Relaxed structures: LaTeF

In LaTeF, a fraction x of the La atoms was replaced by Y. Every composition used one cell of 12 atoms with 4 of these sites, and the atoms and the lattice relaxed.

LaTeF (C2/m), relaxed in HSE06:
{"group": "C2/m", "cell": {"a": 7.605, "b": 4.394, "c": 10.628, "beta": 103.79}, "sites": [["F", "4i", 0.1699, 0.5, 0.0094], ["La", "2a", 0, 0, 0], ["La", "2d", 0, 0.5, 0.5], ["Te", "4i", 0.105, 0, 0.3149]]}

LaTeF (C2/m), relaxed in PBEsol:
{"group": "C2/m", "cell": {"a": 7.491, "b": 4.33, "c": 10.541, "beta": 103.67}, "sites": [["F", "4i", 0.1736, 0.5, 0.0206], ["La", "2a", 0, 0, 0], ["La", "2d", 0, 0.5, 0.5], ["Te", "4i", 0.1043, 0, 0.3133]]}

LaTeF (C2/m), relaxed in r2SCAN:
{"group": "C2/m", "cell": {"a": 7.614, "b": 4.398, "c": 10.634, "beta": 103.81}, "sites": [["F", "4i", 0.1703, 0.5, 0.0108], ["La", "2a", 0, 0, 0], ["La", "2d", 0, 0.5, 0.5], ["Te", "4i", 0.1046, 0, 0.3141]]}

LaTeF (C2/m), relaxed in CAM-B3LYP+SOC:
{"group": "C2/m", "cell": {"a": 7.675, "b": 4.429, "c": 10.659, "beta": 103.92}, "sites": [["F", "4i", 0.1676, 0.5, 0.003], ["La", "2a", 0, 0, 0], ["La", "2d", 0, 0.5, 0.5], ["Te", "4i", 0.1051, 0, 0.3156]]}

La3YTe4F4 (P2/m), unstable to distortion according to a learned potential, relaxed in PBEsol:
{"group": "P2/m", "cell": {"a": 7.345, "b": 4.259, "c": 10.448, "beta": 103.37}, "sites": [["F", "2m", 0.318, 0, 0.9824], ["F", "2n", 0.1667, 0.5, 0.0203], ["La", "1e", 0.5, 0.5, 0], ["La", "1f", 0, 0.5, 0.5], ["La", "1g", 0.5, 0, 0.5], ["Te", "2m", 0.1013, 0, 0.3043], ["Te", "2n", 0.3958, 0.5, 0.6887], ["Y", "1a", 0, 0, 0]]}

La3YTe4F4 (P2/m), unstable to distortion according to a learned potential, relaxed in r2SCAN:
{"group": "P2/m", "cell": {"a": 7.462, "b": 4.326, "c": 10.526, "beta": 103.55}, "sites": [["F", "2m", 0.3209, 0, 0.9913], ["F", "2n", 0.1636, 0.5, 0.0102], ["La", "1e", 0.5, 0.5, 0], ["La", "1f", 0, 0.5, 0.5], ["La", "1g", 0.5, 0, 0.5], ["Te", "2m", 0.1012, 0, 0.3047], ["Te", "2n", 0.3957, 0.5, 0.6878], ["Y", "1a", 0, 0, 0]]}

LaYTe2F2 (P2/m), unstable to distortion according to a learned potential, relaxed in PBEsol:
{"group": "P2/m", "cell": {"a": 7.295, "b": 4.211, "c": 10.331, "beta": 104.34}, "sites": [["F", "2m", 0.3162, 0, 0.976], ["F", "2n", 0.1681, 0.5, 0.0231], ["La", "1e", 0.5, 0.5, 0], ["La", "1f", 0, 0.5, 0.5], ["Te", "2m", 0.1104, 0, 0.307], ["Te", "2n", 0.4086, 0.5, 0.6817], ["Y", "1a", 0, 0, 0], ["Y", "1g", 0.5, 0, 0.5]]}

LaYTe2F2 (P2/m), unstable to distortion according to a learned potential, relaxed in r2SCAN:
{"group": "P2/m", "cell": {"a": 7.41, "b": 4.276, "c": 10.403, "beta": 104.41}, "sites": [["F", "2m", 0.3193, 0, 0.9846], ["F", "2n", 0.1649, 0.5, 0.0136], ["La", "1e", 0.5, 0.5, 0], ["La", "1f", 0, 0.5, 0.5], ["Te", "2m", 0.1105, 0, 0.3074], ["Te", "2n", 0.4077, 0.5, 0.6806], ["Y", "1a", 0, 0, 0], ["Y", "1g", 0.5, 0, 0.5]]}

LaYTe2F2 (P2/m), unstable to distortion according to a learned potential, relaxed in CAM-B3LYP+SOC:
{"group": "P2/m", "cell": {"a": 7.468, "b": 4.31, "c": 10.405, "beta": 104.39}, "sites": [["F", "2m", 0.3227, 0, 0.9937], ["F", "2n", 0.1614, 0.5, 0.003], ["La", "1e", 0.5, 0.5, 0], ["La", "1f", 0, 0.5, 0.5], ["Te", "2m", 0.1115, 0, 0.3088], ["Te", "2n", 0.4066, 0.5, 0.6787], ["Y", "1a", 0, 0, 0], ["Y", "1g", 0.5, 0, 0.5]]}

LaY3Te4F4 (P2/m), unstable to distortion according to a learned potential, relaxed in PBEsol:
{"group": "P2/m", "cell": {"a": 7.166, "b": 4.133, "c": 10.201, "beta": 103.53}, "sites": [["F", "2m", 0.327, 0, 0.9834], ["F", "2n", 0.173, 0.5, 0.0218], ["La", "1g", 0.5, 0, 0.5], ["Te", "2m", 0.0927, 0, 0.3097], ["Te", "2n", 0.3863, 0.5, 0.6951], ["Y", "1a", 0, 0, 0], ["Y", "1e", 0.5, 0.5, 0], ["Y", "1f", 0, 0.5, 0.5]]}

LaY3Te4F4 (P2/m), unstable to distortion according to a learned potential, relaxed in r2SCAN:
{"group": "P2/m", "cell": {"a": 7.281, "b": 4.193, "c": 10.265, "beta": 103.7}, "sites": [["F", "2m", 0.3303, 0, 0.9923], ["F", "2n", 0.1699, 0.5, 0.0126], ["La", "1g", 0.5, 0, 0.5], ["Te", "2m", 0.093, 0, 0.3104], ["Te", "2n", 0.3863, 0.5, 0.6944], ["Y", "1a", 0, 0, 0], ["Y", "1e", 0.5, 0.5, 0], ["Y", "1f", 0, 0.5, 0.5]]}

YTeF (C2/m), relaxed in HSE06:
{"group": "C2/m", "cell": {"a": 7.184, "b": 4.149, "c": 10.12, "beta": 103.68}, "sites": [["F", "4i", 0.1727, 0.5, 0.0181], ["Te", "4i", 0.1046, 0, 0.3137], ["Y", "2a", 0, 0, 0], ["Y", "2d", 0, 0.5, 0.5]]}

YTeF (C2/m), relaxed in PBEsol:
{"group": "C2/m", "cell": {"a": 7.082, "b": 4.097, "c": 10.056, "beta": 103.53}, "sites": [["F", "4i", 0.1751, 0.5, 0.025], ["Te", "4i", 0.104, 0, 0.3122], ["Y", "2a", 0, 0, 0], ["Y", "2d", 0, 0.5, 0.5]]}
